Relaxed structures from a DFT study of the reaction CH3* + H* → CH4(g) (recombinative desorption) at two neighbouring rebonded atoms at a step's foot (Si-CH3 and Si-H) on otherwise Cl-covered Si(001)-2×1 with rebonded SB steps

They can include metastable forms and reference structures, such as a clean host or a free molecule. Learned potentials proposed many of the starting structures, and made any amorphous part.

A slab (CCl26H68Si204), relaxed in r2SCAN+rVV10 with the first 128 atoms held:
299
Lattice="15.3748 0 0 0 30.7495 0 0 0 25" pbc="T T F"
H 1.922 0.789 6
H 5.766 0.789 6
H 9.609 0.789 6
H 13.453 0.789 6
H 1.922 3.055 6
H 5.766 3.055 6
H 9.609 3.055 6
H 13.453 3.055 6
H 1.922 4.633 6
H 5.766 4.633 6
H 9.609 4.633 6
H 13.453 4.633 6
H 1.922 6.899 6
H 5.766 6.899 6
H 9.609 6.899 6
H 13.453 6.899 6
H 1.922 8.476 6
H 5.766 8.476 6
H 9.609 8.476 6
H 13.453 8.476 6
H 1.922 10.742 6
H 5.766 10.742 6
H 9.609 10.742 6
H 13.453 10.742 6
H 1.922 12.32 6
H 5.766 12.32 6
H 9.609 12.32 6
H 13.453 12.32 6
H 1.922 14.586 6
H 5.766 14.586 6
H 9.609 14.586 6
H 13.453 14.586 6
H 1.922 16.164 6
H 5.766 16.164 6
H 9.609 16.164 6
H 13.453 16.164 6
H 1.922 18.43 6
H 5.766 18.43 6
H 9.609 18.43 6
H 13.453 18.43 6
H 1.922 20.007 6
H 5.766 20.007 6
H 9.609 20.007 6
H 13.453 20.007 6
H 1.922 22.273 6
H 5.766 22.273 6
H 9.609 22.273 6
H 13.453 22.273 6
H 1.922 23.851 6
H 5.766 23.851 6
H 9.609 23.851 6
H 13.453 23.851 6
H 1.922 26.117 6
H 5.766 26.117 6
H 9.609 26.117 6
H 13.453 26.117 6
H 1.922 27.695 6
H 5.766 27.695 6
H 9.609 27.695 6
H 13.453 27.695 6
H 1.922 29.961 6
H 5.766 29.961 6
H 9.609 29.961 6
H 13.453 29.961 6
Si 1.922 1.922 6.968
Si 5.766 1.922 6.968
Si 9.609 1.922 6.968
Si 13.453 1.922 6.968
Si 1.922 5.766 6.968
Si 5.766 5.766 6.968
Si 9.609 5.766 6.968
Si 13.453 5.766 6.968
Si 1.922 9.609 6.968
Si 5.766 9.609 6.968
Si 9.609 9.609 6.968
Si 13.453 9.609 6.968
Si 1.922 13.453 6.968
Si 5.766 13.453 6.968
Si 9.609 13.453 6.968
Si 13.453 13.453 6.968
Si 1.922 17.297 6.968
Si 5.766 17.297 6.968
Si 9.609 17.297 6.968
Si 13.453 17.297 6.968
Si 1.922 21.14 6.968
Si 5.766 21.14 6.968
Si 9.609 21.14 6.968
Si 13.453 21.14 6.968
Si 1.922 24.984 6.968
Si 5.766 24.984 6.968
Si 9.609 24.984 6.968
Si 13.453 24.984 6.968
Si 1.922 28.828 6.968
Si 5.766 28.828 6.968
Si 9.609 28.828 6.968
Si 13.453 28.828 6.968
Si 0 1.922 8.327
Si 3.844 1.922 8.327
Si 7.687 1.922 8.327
Si 11.531 1.922 8.327
Si 0 5.766 8.327
Si 3.844 5.766 8.327
Si 7.687 5.766 8.327
Si 11.531 5.766 8.327
Si 0 9.609 8.327
Si 3.844 9.609 8.327
Si 7.687 9.609 8.327
Si 11.531 9.609 8.327
Si 0 13.453 8.327
Si 3.844 13.453 8.327
Si 7.687 13.453 8.327
Si 11.531 13.453 8.327
Si 0 17.297 8.327
Si 3.844 17.297 8.327
Si 7.687 17.297 8.327
Si 11.531 17.297 8.327
Si 0 21.14 8.327
Si 3.844 21.14 8.327
Si 7.687 21.14 8.327
Si 11.531 21.14 8.327
Si 0 24.984 8.327
Si 3.844 24.984 8.327
Si 7.687 24.984 8.327
Si 11.531 24.984 8.327
Si 0 28.828 8.327
Si 3.844 28.828 8.327
Si 7.687 28.828 8.327
Si 11.531 28.828 8.327
Si 0 3.844 9.632
Si 3.843 3.844 9.632
Si 7.687 3.844 9.631
Si 11.531 3.844 9.632
Si 3.862 11.527 9.621
Si 7.671 11.528 9.619
Si 11.545 11.528 9.618
Si 15.359 11.528 9.619
Si 3.86 26.909 9.619
Si 7.671 26.909 9.619
Si 11.547 26.909 9.619
Si 15.358 26.909 9.619
Si 3.869 15.381 9.669
Si 7.663 15.381 9.669
Si 11.555 15.381 9.669
Si 15.35 15.381 9.669
Si 3.876 19.218 9.708
Si 7.655 19.218 9.708
Si 11.563 19.218 9.708
Si 15.342 19.218 9.708
Si 3.868 23.056 9.669
Si 7.663 23.056 9.669
Si 11.555 23.056 9.669
Si 15.35 23.056 9.669
Si 3.847 7.721 9.79
Si 7.686 7.721 9.79
Si 11.531 7.72 9.789
Si 15.372 7.72 9.789
Si 3.846 30.718 9.789
Si 7.686 30.718 9.789
Si 11.533 30.718 9.789
Si 15.373 30.718 9.789
Si 1.922 11.513 10.886
Si 9.608 11.512 10.883
Si 1.922 26.921 10.885
Si 9.609 26.921 10.885
Si 1.922 3.843 10.953
Si 5.765 3.843 10.953
Si 9.609 3.844 10.951
Si 13.453 3.844 10.953
Si 5.767 11.584 10.959
Si 13.453 11.585 10.954
Si 1.922 15.389 10.952
Si 9.609 15.385 10.955
Si 1.922 19.218 11.002
Si 9.609 19.217 11.003
Si 1.922 23.047 10.954
Si 9.609 23.047 10.954
Si 5.766 26.85 10.957
Si 13.453 26.85 10.957
Si 5.766 15.426 11.071
Si 13.452 15.427 11.07
Si 5.766 23.007 11.071
Si 13.453 23.007 11.071
Si 1.922 7.768 11.224
Si 5.767 7.793 11.237
Si 9.61 7.78 11.228
Si 13.452 7.789 11.234
Si 5.765 19.217 11.167
Si 13.453 19.217 11.167
Si 1.922 30.669 11.224
Si 5.766 30.652 11.234
Si 9.609 30.67 11.225
Si 13.452 30.652 11.235
Si 1.922 13.417 12.184
Si 9.606 13.412 12.183
Si 1.922 25.019 12.186
Si 9.609 25.018 12.186
Si 5.771 13.472 12.341
Si 13.452 13.472 12.339
Si 1.922 17.275 12.308
Si 9.609 17.274 12.307
Si 1.922 21.16 12.308
Si 9.609 21.159 12.308
Si 5.766 24.961 12.342
Si 13.453 24.961 12.342
Si 1.922 1.991 12.424
Si 5.765 1.986 12.422
Si 9.61 1.992 12.425
Si 13.453 1.986 12.423
Si 1.921 5.697 12.423
Si 5.764 5.705 12.417
Si 9.61 5.701 12.416
Si 13.454 5.704 12.419
Si 1.92 9.844 12.528
Si 9.599 9.859 12.532
Si 13.443 9.879 12.548
Si 5.766 17.273 12.546
Si 13.452 17.273 12.546
Si 5.766 21.161 12.547
Si 13.453 21.161 12.547
Si 1.922 28.591 12.524
Si 5.766 28.562 12.548
Si 9.609 28.591 12.524
Si 13.453 28.562 12.547
Si 5.787 9.88 12.558
Si -0.001 2.629 13.632
Si 3.845 2.63 13.632
Si 7.686 2.632 13.631
Si 11.533 2.633 13.632
Si 3.846 5.057 13.629
Si 7.686 5.058 13.62
Si 11.532 5.059 13.624
Si 15.373 5.056 13.63
Si 0.051 13.131 13.579
Si 3.794 13.131 13.578
Si 7.741 13.108 13.582
Si 11.478 13.119 13.577
Si 0.052 25.305 13.582
Si 3.792 25.305 13.582
Si 7.739 25.304 13.583
Si 11.479 25.304 13.583
Si 0.011 10.628 13.73
Si 3.831 10.627 13.724
Si 11.507 10.623 13.742
Si 0.019 27.808 13.735
Si 3.824 27.808 13.735
Si 7.707 27.808 13.735
Si 11.512 27.808 13.735
Si 7.713 10.606 13.797
Si 0.104 17.179 13.8
Si 3.74 17.179 13.8
Si 7.792 17.175 13.801
Si 11.426 17.176 13.8
Si 0.104 21.256 13.801
Si 3.739 21.256 13.801
Si 7.792 21.254 13.801
Si 11.426 21.254 13.801
Si 0.701 15.064 14.902
Si 3.142 15.064 14.901
Si 8.386 15.053 14.891
Si 10.828 15.056 14.895
Si 0.702 23.37 14.904
Si 3.142 23.37 14.904
Si 8.389 23.369 14.904
Si 10.829 23.369 14.904
Si 0.706 19.217 14.977
Si 3.138 19.217 14.977
Si 8.392 19.214 14.977
Si 10.825 19.214 14.977
H 11.506 10.133 15.15
Cl 0 1.917 15.566
Cl 3.844 1.917 15.566
Cl 7.687 1.926 15.568
Cl 11.531 1.923 15.567
Cl 0 5.768 15.566
Cl 3.847 5.774 15.563
Cl 7.687 5.781 15.558
Cl 11.528 5.787 15.557
H 7.718 8.904 15.598
C 7.744 9.995 15.572
Cl 3.841 9.937 15.68
Cl 15.352 9.941 15.68
Cl 0.018 28.501 15.68
Cl 3.825 28.501 15.679
Cl 7.705 28.501 15.68
Cl 11.514 28.502 15.679
H 8.654 10.332 16.073
H 6.882 10.374 16.123
Cl 0.042 15.089 16.857
Cl 3.801 15.087 16.857
Cl 7.732 15.074 16.851
Cl 11.482 15.081 16.854
Cl 0.035 19.217 16.927
Cl 3.808 19.218 16.927
Cl 7.722 19.214 16.927
Cl 11.495 19.215 16.928
Cl 0.043 23.346 16.858
Cl 3.802 23.346 16.858
Cl 7.73 23.345 16.858
Cl 11.487 23.345 16.858

A slab (Cl26H64Si204), relaxed in r2SCAN+rVV10 with the first 128 atoms held:
294
Lattice="15.3748 0 0 0 30.7495 0 0 0 25" pbc="T T F"
H 1.922 0.789 6
H 5.766 0.789 6
H 9.609 0.789 6
H 13.453 0.789 6
H 1.922 3.055 6
H 5.766 3.055 6
H 9.609 3.055 6
H 13.453 3.055 6
H 1.922 4.633 6
H 5.766 4.633 6
H 9.609 4.633 6
H 13.453 4.633 6
H 1.922 6.899 6
H 5.766 6.899 6
H 9.609 6.899 6
H 13.453 6.899 6
H 1.922 8.476 6
H 5.766 8.476 6
H 9.609 8.476 6
H 13.453 8.476 6
H 1.922 10.742 6
H 5.766 10.742 6
H 9.609 10.742 6
H 13.453 10.742 6
H 1.922 12.32 6
H 5.766 12.32 6
H 9.609 12.32 6
H 13.453 12.32 6
H 1.922 14.586 6
H 5.766 14.586 6
H 9.609 14.586 6
H 13.453 14.586 6
H 1.922 16.164 6
H 5.766 16.164 6
H 9.609 16.164 6
H 13.453 16.164 6
H 1.922 18.43 6
H 5.766 18.43 6
H 9.609 18.43 6
H 13.453 18.43 6
H 1.922 20.007 6
H 5.766 20.007 6
H 9.609 20.007 6
H 13.453 20.007 6
H 1.922 22.273 6
H 5.766 22.273 6
H 9.609 22.273 6
H 13.453 22.273 6
H 1.922 23.851 6
H 5.766 23.851 6
H 9.609 23.851 6
H 13.453 23.851 6
H 1.922 26.117 6
H 5.766 26.117 6
H 9.609 26.117 6
H 13.453 26.117 6
H 1.922 27.695 6
H 5.766 27.695 6
H 9.609 27.695 6
H 13.453 27.695 6
H 1.922 29.961 6
H 5.766 29.961 6
H 9.609 29.961 6
H 13.453 29.961 6
Si 1.922 1.922 6.968
Si 5.766 1.922 6.968
Si 9.609 1.922 6.968
Si 13.453 1.922 6.968
Si 1.922 5.766 6.968
Si 5.766 5.766 6.968
Si 9.609 5.766 6.968
Si 13.453 5.766 6.968
Si 1.922 9.609 6.968
Si 5.766 9.609 6.968
Si 9.609 9.609 6.968
Si 13.453 9.609 6.968
Si 1.922 13.453 6.968
Si 5.766 13.453 6.968
Si 9.609 13.453 6.968
Si 13.453 13.453 6.968
Si 1.922 17.297 6.968
Si 5.766 17.297 6.968
Si 9.609 17.297 6.968
Si 13.453 17.297 6.968
Si 1.922 21.14 6.968
Si 5.766 21.14 6.968
Si 9.609 21.14 6.968
Si 13.453 21.14 6.968
Si 1.922 24.984 6.968
Si 5.766 24.984 6.968
Si 9.609 24.984 6.968
Si 13.453 24.984 6.968
Si 1.922 28.828 6.968
Si 5.766 28.828 6.968
Si 9.609 28.828 6.968
Si 13.453 28.828 6.968
Si 0 1.922 8.327
Si 3.844 1.922 8.327
Si 7.687 1.922 8.327
Si 11.531 1.922 8.327
Si 0 5.766 8.327
Si 3.844 5.766 8.327
Si 7.687 5.766 8.327
Si 11.531 5.766 8.327
Si 0 9.609 8.327
Si 3.844 9.609 8.327
Si 7.687 9.609 8.327
Si 11.531 9.609 8.327
Si 0 13.453 8.327
Si 3.844 13.453 8.327
Si 7.687 13.453 8.327
Si 11.531 13.453 8.327
Si 0 17.297 8.327
Si 3.844 17.297 8.327
Si 7.687 17.297 8.327
Si 11.531 17.297 8.327
Si 0 21.14 8.327
Si 3.844 21.14 8.327
Si 7.687 21.14 8.327
Si 11.531 21.14 8.327
Si 0 24.984 8.327
Si 3.844 24.984 8.327
Si 7.687 24.984 8.327
Si 11.531 24.984 8.327
Si 0 28.828 8.327
Si 3.844 28.828 8.327
Si 7.687 28.828 8.327
Si 11.531 28.828 8.327
Si 0 3.844 9.632
Si 3.844 3.844 9.632
Si 7.684 3.843 9.631
Si 11.53 3.843 9.632
Si 0.003 11.528 9.612
Si 3.872 11.53 9.615
Si 7.683 11.52 9.64
Si 11.537 11.529 9.621
Si 3.86 26.909 9.619
Si 7.671 26.909 9.619
Si 11.547 26.909 9.619
Si 15.359 26.909 9.619
Si 3.872 15.381 9.668
Si 7.658 15.383 9.668
Si 11.554 15.382 9.667
Si 15.355 15.382 9.667
Si 3.876 19.219 9.708
Si 7.653 19.219 9.708
Si 11.563 19.219 9.709
Si 15.342 19.218 9.709
Si 3.868 23.056 9.669
Si 7.663 23.056 9.669
Si 11.555 23.056 9.669
Si 15.35 23.056 9.669
Si 0.003 7.717 9.783
Si 3.849 7.721 9.792
Si 7.674 7.717 9.789
Si 11.52 7.72 9.788
Si 3.845 30.717 9.789
Si 7.685 30.717 9.789
Si 11.533 30.718 9.789
Si 15.372 30.717 9.789
Si 9.606 3.84 10.95
Si 1.934 11.514 10.885
Si 9.63 11.511 10.945
Si 13.457 11.603 10.931
Si 9.606 15.399 10.949
Si 1.922 26.921 10.885
Si 9.609 26.922 10.885
Si 1.922 3.843 10.952
Si 5.764 3.847 10.955
Si 13.452 3.841 10.952
Si 5.769 11.577 10.962
Si 1.925 15.389 10.952
Si 1.922 19.218 11.002
Si 9.608 19.222 11.001
Si 1.922 23.047 10.954
Si 9.609 23.049 10.953
Si 5.765 26.85 10.957
Si 13.453 26.85 10.957
Si 5.766 15.421 11.076
Si 13.455 15.442 11.062
Si 5.765 23.007 11.071
Si 13.453 23.008 11.071
Si 1.92 7.767 11.224
Si 5.761 7.806 11.245
Si 9.596 7.765 11.226
Si 13.449 7.768 11.21
Si 5.764 19.217 11.167
Si 13.452 19.221 11.167
Si 1.922 30.67 11.225
Si 5.765 30.653 11.234
Si 9.609 30.669 11.225
Si 13.452 30.652 11.235
Si 1.933 13.418 12.184
Si 9.574 13.444 12.196
Si 1.922 25.019 12.186
Si 9.609 25.02 12.186
Si 5.779 13.465 12.344
Si 13.468 13.488 12.325
Si 1.923 17.275 12.308
Si 9.603 17.281 12.308
Si 1.922 21.161 12.308
Si 9.608 21.163 12.308
Si 5.765 24.962 12.341
Si 13.453 24.962 12.342
Si 1.921 1.991 12.424
Si 5.764 1.986 12.421
Si 9.607 1.99 12.424
Si 13.452 1.985 12.423
Si 1.921 5.696 12.423
Si 5.762 5.711 12.417
Si 9.6 5.692 12.419
Si 13.452 5.699 12.421
Si 1.917 9.844 12.527
Si 13.461 9.855 12.505
Si 5.765 17.273 12.545
Si 13.453 17.278 12.548
Si 5.765 21.162 12.546
Si 13.453 21.164 12.548
Si 1.922 28.591 12.524
Si 5.765 28.563 12.547
Si 9.609 28.591 12.524
Si 13.453 28.563 12.548
Si 9.447 9.793 12.609
Si 5.815 9.89 12.562
Si 11.443 10.724 13.363
Si 11.478 13.19 13.544
Si 3.844 2.632 13.631
Si 7.683 2.63 13.631
Si 11.53 2.632 13.63
Si 15.373 2.63 13.632
Si -0.001 5.056 13.63
Si 3.846 5.058 13.63
Si 7.678 5.056 13.629
Si 11.527 5.058 13.624
Si 0.056 13.141 13.575
Si 3.801 13.121 13.581
Si 7.733 13.092 13.608
Si 0.052 25.305 13.583
Si 3.792 25.305 13.583
Si 7.739 25.306 13.582
Si 11.479 25.306 13.583
Si 0.006 10.645 13.724
Si 3.84 10.611 13.721
Si 0.019 27.808 13.735
Si 3.824 27.808 13.735
Si 7.706 27.809 13.735
Si 11.511 27.809 13.735
Si 0.106 17.182 13.8
Si 3.74 17.178 13.801
Si 7.788 17.18 13.802
Si 11.423 17.187 13.797
Si 0.104 21.257 13.801
Si 3.739 21.256 13.801
Si 7.79 21.258 13.801
Si 11.426 21.259 13.8
Si 7.648 10.543 14.003
Si 0.706 15.07 14.903
Si 3.148 15.058 14.899
Si 8.359 15.053 14.891
Si 10.801 15.087 14.914
Si 0.702 23.371 14.904
Si 3.142 23.371 14.904
Si 8.388 23.372 14.904
Si 10.828 23.373 14.904
Si 0.707 19.219 14.978
Si 3.139 19.216 14.977
Si 8.389 19.219 14.977
Si 10.821 19.223 14.978
Cl -0.001 1.917 15.565
Cl 3.843 1.917 15.564
Cl 7.685 1.915 15.564
Cl 11.53 1.922 15.565
Cl 3.841 5.77 15.564
Cl 7.685 5.769 15.564
Cl 11.529 5.782 15.556
Cl 15.371 5.774 15.563
Cl 3.836 9.928 15.674
Cl 15.323 9.947 15.668
Cl 0.018 28.5 15.68
Cl 3.826 28.499 15.68
Cl 7.705 28.5 15.68
Cl 11.513 28.501 15.68
Cl 0.042 15.087 16.855
Cl 3.797 15.088 16.857
Cl 7.714 15.102 16.854
Cl 11.475 15.097 16.861
Cl 0.035 19.217 16.927
Cl 3.809 19.218 16.927
Cl 7.72 19.222 16.928
Cl 11.495 19.219 16.927
Cl 0.043 23.347 16.858
Cl 3.801 23.346 16.858
Cl 7.729 23.348 16.858
Cl 11.487 23.347 16.858

A slab (Cl26H64Si204), relaxed in r2SCAN+rVV10 with the first 128 atoms held:
294
Lattice="15.3748 0 0 0 30.7495 0 0 0 25" pbc="T T F"
H 1.922 0.789 6
H 5.766 0.789 6
H 9.609 0.789 6
H 13.453 0.789 6
H 1.922 3.055 6
H 5.766 3.055 6
H 9.609 3.055 6
H 13.453 3.055 6
H 1.922 4.633 6
H 5.766 4.633 6
H 9.609 4.633 6
H 13.453 4.633 6
H 1.922 6.899 6
H 5.766 6.899 6
H 9.609 6.899 6
H 13.453 6.899 6
H 1.922 8.476 6
H 5.766 8.476 6
H 9.609 8.476 6
H 13.453 8.476 6
H 1.922 10.742 6
H 5.766 10.742 6
H 9.609 10.742 6
H 13.453 10.742 6
H 1.922 12.32 6
H 5.766 12.32 6
H 9.609 12.32 6
H 13.453 12.32 6
H 1.922 14.586 6
H 5.766 14.586 6
H 9.609 14.586 6
H 13.453 14.586 6
H 1.922 16.164 6
H 5.766 16.164 6
H 9.609 16.164 6
H 13.453 16.164 6
H 1.922 18.43 6
H 5.766 18.43 6
H 9.609 18.43 6
H 13.453 18.43 6
H 1.922 20.007 6
H 5.766 20.007 6
H 9.609 20.007 6
H 13.453 20.007 6
H 1.922 22.273 6
H 5.766 22.273 6
H 9.609 22.273 6
H 13.453 22.273 6
H 1.922 23.851 6
H 5.766 23.851 6
H 9.609 23.851 6
H 13.453 23.851 6
H 1.922 26.117 6
H 5.766 26.117 6
H 9.609 26.117 6
H 13.453 26.117 6
H 1.922 27.695 6
H 5.766 27.695 6
H 9.609 27.695 6
H 13.453 27.695 6
H 1.922 29.961 6
H 5.766 29.961 6
H 9.609 29.961 6
H 13.453 29.961 6
Si 1.922 1.922 6.968
Si 5.766 1.922 6.968
Si 9.609 1.922 6.968
Si 13.453 1.922 6.968
Si 1.922 5.766 6.968
Si 5.766 5.766 6.968
Si 9.609 5.766 6.968
Si 13.453 5.766 6.968
Si 1.922 9.609 6.968
Si 5.766 9.609 6.968
Si 9.609 9.609 6.968
Si 13.453 9.609 6.968
Si 1.922 13.453 6.968
Si 5.766 13.453 6.968
Si 9.609 13.453 6.968
Si 13.453 13.453 6.968
Si 1.922 17.297 6.968
Si 5.766 17.297 6.968
Si 9.609 17.297 6.968
Si 13.453 17.297 6.968
Si 1.922 21.14 6.968
Si 5.766 21.14 6.968
Si 9.609 21.14 6.968
Si 13.453 21.14 6.968
Si 1.922 24.984 6.968
Si 5.766 24.984 6.968
Si 9.609 24.984 6.968
Si 13.453 24.984 6.968
Si 1.922 28.828 6.968
Si 5.766 28.828 6.968
Si 9.609 28.828 6.968
Si 13.453 28.828 6.968
Si 0 1.922 8.327
Si 3.844 1.922 8.327
Si 7.687 1.922 8.327
Si 11.531 1.922 8.327
Si 0 5.766 8.327
Si 3.844 5.766 8.327
Si 7.687 5.766 8.327
Si 11.531 5.766 8.327
Si 0 9.609 8.327
Si 3.844 9.609 8.327
Si 7.687 9.609 8.327
Si 11.531 9.609 8.327
Si 0 13.453 8.327
Si 3.844 13.453 8.327
Si 7.687 13.453 8.327
Si 11.531 13.453 8.327
Si 0 17.297 8.327
Si 3.844 17.297 8.327
Si 7.687 17.297 8.327
Si 11.531 17.297 8.327
Si 0 21.14 8.327
Si 3.844 21.14 8.327
Si 7.687 21.14 8.327
Si 11.531 21.14 8.327
Si 0 24.984 8.327
Si 3.844 24.984 8.327
Si 7.687 24.984 8.327
Si 11.531 24.984 8.327
Si 0 28.828 8.327
Si 3.844 28.828 8.327
Si 7.687 28.828 8.327
Si 11.531 28.828 8.327
Si -0.001 3.844 9.632
Si 3.843 3.844 9.632
Si 7.688 3.844 9.632
Si 11.533 3.844 9.632
Si 3.842 11.528 9.612
Si 7.682 11.529 9.622
Si 11.536 11.52 9.64
Si 15.347 11.53 9.615
Si 3.86 26.909 9.619
Si 7.671 26.909 9.619
Si 11.548 26.909 9.619
Si 15.359 26.909 9.619
Si 3.864 15.382 9.666
Si 7.665 15.382 9.667
Si 11.561 15.383 9.668
Si 15.347 15.381 9.668
Si 3.876 19.218 9.709
Si 7.656 19.218 9.708
Si 11.565 19.219 9.707
Si 15.342 19.218 9.708
Si 3.868 23.056 9.669
Si 7.663 23.056 9.669
Si 11.556 23.056 9.669
Si 15.351 23.056 9.669
Si 3.842 7.717 9.783
Si 7.699 7.72 9.788
Si 11.544 7.717 9.789
Si 15.369 7.721 9.791
Si 3.845 30.717 9.789
Si 7.686 30.717 9.789
Si 11.534 30.717 9.788
Si 15.373 30.717 9.789
Si 1.91 11.514 10.884
Si 9.59 11.513 10.945
Si 5.763 11.601 10.932
Si 9.613 15.399 10.949
Si 1.922 26.921 10.885
Si 9.609 26.921 10.885
Si 1.921 3.843 10.952
Si 5.766 3.841 10.952
Si 9.611 3.842 10.952
Si 13.453 3.847 10.955
Si 13.45 11.577 10.962
Si 1.919 15.389 10.952
Si 1.922 19.218 11.002
Si 9.611 19.221 11.001
Si 1.922 23.047 10.954
Si 9.61 23.049 10.953
Si 5.766 26.85 10.957
Si 13.453 26.85 10.957
Si 5.764 15.441 11.062
Si 13.453 15.42 11.076
Si 5.766 23.008 11.071
Si 13.453 23.007 11.071
Si 1.924 7.767 11.223
Si 5.77 7.767 11.212
Si 9.622 7.766 11.228
Si 13.457 7.807 11.245
Si 5.767 19.22 11.167
Si 13.454 19.217 11.167
Si 1.922 30.67 11.225
Si 5.765 30.651 11.233
Si 9.61 30.669 11.224
Si 13.453 30.653 11.234
Si 1.912 13.417 12.183
Si 9.646 13.445 12.197
Si 1.922 25.019 12.186
Si 9.61 25.019 12.186
Si 5.753 13.486 12.324
Si 13.439 13.465 12.343
Si 1.921 17.275 12.307
Si 9.615 17.281 12.308
Si 1.922 21.16 12.308
Si 9.611 21.163 12.308
Si 5.766 24.962 12.342
Si 13.453 24.962 12.341
Si 1.922 1.991 12.424
Si 5.765 1.983 12.421
Si 9.612 1.99 12.423
Si 13.454 1.986 12.421
Si 1.921 5.696 12.422
Si 5.766 5.698 12.423
Si 9.613 5.693 12.424
Si 13.454 5.711 12.417
Si 1.927 9.844 12.526
Si 5.76 9.854 12.505
Si 5.766 17.277 12.548
Si 13.453 17.272 12.545
Si 5.766 21.163 12.548
Si 13.454 21.161 12.546
Si 1.922 28.591 12.524
Si 5.766 28.562 12.547
Si 9.61 28.591 12.524
Si 13.453 28.563 12.547
Si 9.774 9.797 12.606
Si 13.403 9.891 12.562
Si 7.777 10.721 13.37
Si 7.742 13.186 13.543
Si -0.001 2.632 13.631
Si 3.846 2.63 13.632
Si 7.687 2.626 13.627
Si 11.535 2.631 13.632
Si 3.843 5.056 13.63
Si 7.688 5.052 13.63
Si 11.538 5.057 13.63
Si 15.371 5.059 13.629
Si 0.044 13.121 13.58
Si 3.789 13.139 13.575
Si 11.486 13.089 13.607
Si 0.052 25.305 13.583
Si 3.792 25.305 13.583
Si 7.74 25.305 13.583
Si 11.48 25.305 13.582
Si 0.004 10.611 13.721
Si 3.84 10.643 13.724
Si 0.019 27.808 13.735
Si 3.824 27.808 13.735
Si 7.707 27.808 13.735
Si 11.512 27.808 13.735
Si 0.104 17.177 13.8
Si 3.738 17.181 13.799
Si 7.796 17.185 13.798
Si 11.43 17.179 13.803
Si 0.105 21.255 13.801
Si 3.739 21.256 13.801
Si 7.793 21.258 13.8
Si 11.428 21.257 13.801
Si 11.571 10.541 14.006
Si 0.697 15.057 14.898
Si 3.138 15.068 14.902
Si 8.418 15.084 14.914
Si 10.86 15.051 14.891
Si 0.701 23.37 14.904
Si 3.142 23.371 14.904
Si 8.39 23.372 14.904
Si 10.831 23.372 14.904
Si 0.705 19.216 14.977
Si 3.137 19.219 14.977
Si 8.398 19.221 14.978
Si 10.83 19.218 14.977
Cl 0.001 1.917 15.564
Cl 3.846 1.916 15.565
Cl 7.687 1.915 15.562
Cl 11.531 1.914 15.565
Cl 7.675 5.746 15.573
Cl 0.001 5.771 15.564
Cl 3.841 5.773 15.563
Cl 11.531 5.775 15.563
Cl 0.011 9.928 15.674
Cl 3.898 9.943 15.667
Cl 0.018 28.5 15.68
Cl 3.826 28.5 15.68
Cl 7.705 28.5 15.68
Cl 11.513 28.5 15.68
Cl 0.047 15.087 16.855
Cl 3.803 15.086 16.854
Cl 7.744 15.095 16.862
Cl 11.505 15.099 16.854
Cl 0.035 19.217 16.927
Cl 3.81 19.217 16.927
Cl 7.722 19.219 16.926
Cl 11.5 19.221 16.927
Cl 0.043 23.346 16.858
Cl 3.801 23.347 16.858
Cl 7.731 23.347 16.858
Cl 11.489 23.348 16.858
